Relaxed structures: P6/mmm TaB2(0001) on P6/mmm SrPd5(0001)

3 cells of TaB2(0001) on 1 of SrPd5(0001), with [01-10] along [11-20]; the film is strained by +0.9% and +0.9% in the plane and −0.5% along its normal. The learned potential PET-MAD placed the film on the substrate, for up to three pairs of terminations. DFT then relaxed up to 6 Å on each side of the interface, with the rest of the substrate held and the rest of the film rigid, and the same atoms of each slab alone.

The interface (24 B, 15 Pd, 3 Sr and 12 Ta atoms), relaxed in r2SCAN+rVV10:
54
Lattice="5.3874 0 0 -2.6937 4.6656 0 0 0 38.4" pbc="T T F"
Pd 2.695 1.562 7.039
Pd 0 3.116 7.04
Sr -0.001 0.004 7.342
Pd 2.694 0.002 9.248
Pd -1.346 2.334 9.249
Pd 1.347 2.333 9.249
Pd 2.694 1.556 11.423
Pd 0 3.112 11.424
Sr 5.386 0.001 11.498
Pd 1.346 2.327 13.627
Pd 4.038 2.331 13.626
Pd 0.003 4.661 13.626
Sr 2.693 4.656 15.372
Pd 2.69 1.541 15.895
Pd -0.002 3.096 15.895
Pd 0.928 1.592 17.998
Pd 3.609 3.062 17.999
Pd 0.863 4.649 17.998
Ta 2.696 1.541 20.035
Ta 0.004 3.095 20.035
Ta 2.698 4.653 20.005
B 0.902 1.542 21.581
B 4.495 1.54 21.568
B 1.801 3.099 21.565
B 3.595 3.097 21.578
B -0.896 4.653 21.568
B 0.902 4.652 21.578
Ta 2.698 1.542 23.225
Ta 0.004 3.097 23.225
Ta 2.697 4.651 23.215
B 0.901 1.539 24.86
B 4.492 1.539 24.86
B 1.798 3.094 24.86
B 3.594 3.094 24.86
B -0.895 4.649 24.86
B 0.901 4.649 24.86
Ta 2.696 1.539 26.507
Ta 0.003 3.094 26.507
Ta 2.696 4.649 26.507
B 0.9 1.539 28.136
B 4.493 1.538 28.136
B 1.799 3.094 28.136
B 3.594 3.094 28.136
B -0.894 4.649 28.136
B 0.9 4.649 28.136
Ta 2.695 1.535 29.759
Ta 0.002 3.09 29.759
Ta 2.696 4.646 29.759
B 0.901 1.536 31.372
B 4.493 1.537 31.375
B 1.799 3.092 31.375
B 3.595 3.091 31.372
B -0.895 4.648 31.375
B 0.901 4.646 31.372

The strained slab of P6/mmm TaB2(0001) alone (24 B and 12 Ta atoms), relaxed in r2SCAN+rVV10:
36
Lattice="5.3874 0 0 -2.6937 4.6656 0 0 0 25.6" pbc="T T F"
Ta 2.697 1.528 7.176
Ta 0.003 3.083 7.176
Ta 2.697 4.639 7.176
B 0.901 1.528 8.665
B 4.493 1.529 8.665
B 1.799 3.084 8.665
B 3.594 3.083 8.665
B -0.894 4.639 8.665
B 0.901 4.638 8.665
Ta 2.697 1.528 10.333
Ta 0.003 3.083 10.333
Ta 2.697 4.639 10.333
B 0.901 1.528 11.971
B 4.493 1.528 11.971
B 1.799 3.083 11.971
B 3.595 3.083 11.971
B -0.895 4.639 11.971
B 0.901 4.639 11.971
Ta 2.697 1.528 13.618
Ta 0.003 3.083 13.618
Ta 2.697 4.639 13.618
B 0.901 1.528 15.247
B 4.493 1.528 15.247
B 1.8 3.083 15.247
B 3.594 3.083 15.247
B -0.894 4.638 15.247
B 0.901 4.638 15.247
Ta 2.696 1.524 16.87
Ta 0.002 3.079 16.87
Ta 2.696 4.635 16.87
B 0.901 1.525 18.483
B 4.493 1.526 18.486
B 1.8 3.082 18.486
B 3.595 3.08 18.483
B -0.894 4.637 18.486
B 0.901 4.635 18.483

The interface (24 B, 15 Pd, 3 Sr and 12 Ta atoms), relaxed in r2SCAN+rVV10:
54
Lattice="5.3874 0 0 -2.6937 4.6656 0 0 0 38.4" pbc="T T F"
Pd 2.693 0.004 6.953
Pd -1.344 2.333 6.952
Pd 1.345 2.335 6.954
Sr 0.004 0.004 9.054
Pd 2.697 1.56 9.148
Pd 0.006 3.114 9.149
Pd 2.693 0 11.311
Pd -1.343 2.329 11.311
Pd 1.347 2.331 11.313
Sr -2.692 4.663 13.307
Pd 2.685 1.56 13.513
Pd 0.011 3.102 13.513
Pd 2.687 0.002 15.714
Pd -1.336 2.324 15.714
Pd 1.356 2.342 15.723
Sr 0.006 0.002 17.18
Pd 2.71 1.557 18.095
Pd 0.001 3.12 18.095
Ta 4.482 1.553 20.169
Ta 1.781 3.072 20.165
Ta -0.885 4.652 20.169
B 0.897 1.541 21.701
B 2.692 1.539 21.709
B -0.002 3.095 21.709
B 3.59 3.094 21.695
B 0.895 4.649 21.695
B 2.691 4.648 21.704
Ta 4.488 1.541 23.355
Ta 1.795 3.096 23.355
Ta -0.898 4.651 23.356
B 0.896 1.539 24.993
B 2.692 1.539 24.993
B -0.002 3.094 24.993
B 3.59 3.094 24.993
B 0.896 4.649 24.993
B 2.692 4.649 24.993
Ta 4.488 1.539 26.64
Ta 1.794 3.094 26.64
Ta -0.9 4.649 26.64
B 0.897 1.538 28.269
B 2.691 1.539 28.268
B -0.002 3.094 28.268
B 3.59 3.094 28.269
B 0.897 4.649 28.269
B 2.691 4.649 28.268
Ta 4.487 1.535 29.892
Ta 1.793 3.09 29.892
Ta -0.901 4.645 29.892
B 0.897 1.537 31.508
B 2.692 1.536 31.505
B -0.002 3.091 31.505
B 3.59 3.092 31.508
B 0.897 4.648 31.508
B 2.692 4.646 31.505
